Relaxed point defects in Ca2Pd9Hg (P4/mmm)

Each is one defect in a periodic cell, named by the atoms that it adds and removes. Nearby atoms may have rearranged, and its site needn't be the most stable one. Unless it was free, the lattice is the bulk crystal's, which may come from another functional.

One interstitial H atom (Ca4HHg2Pd18), relaxed in r2SCAN with the lattice free:
25
Lattice="-4.0468 -4.0468 0.0007 0 8.0936 -0.0007 0.0011 -20.233 -12.3437" pbc="T T T"
Pd -2.022 -18.212 -12.337
Pd -4.038 -18.213 -10.356
Pd -2.024 -16.197 -10.355
Pd -2.024 -12.134 -10.356
Pd -0.007 -10.119 -10.355
H -1.969 -14.111 -10.017
Pd -2.026 -14.168 -8.191
Ca -0.001 -12.143 -8.245
Pd -2.023 -10.118 -8.237
Ca 0 -8.096 -8.245
Pd -4.043 -10.119 -6.157
Pd -2.024 -8.099 -6.158
Pd -2.024 -4.045 -6.158
Pd -0.004 -2.026 -6.158
Pd -2.023 -6.072 -4.107
Ca 0 -4.049 -4.083
Pd -2.023 -2.025 -4.093
Ca 0 -0.002 -4.083
Pd -4.041 -6.072 -1.997
Pd -2.024 -4.054 -1.998
Pd -2.024 0.004 -1.998
Pd -0.006 2.021 -1.999
Pd -2.025 -2.027 -0.026
Hg 0 -0.002 -0.018
Hg -0.001 4.044 -0.019
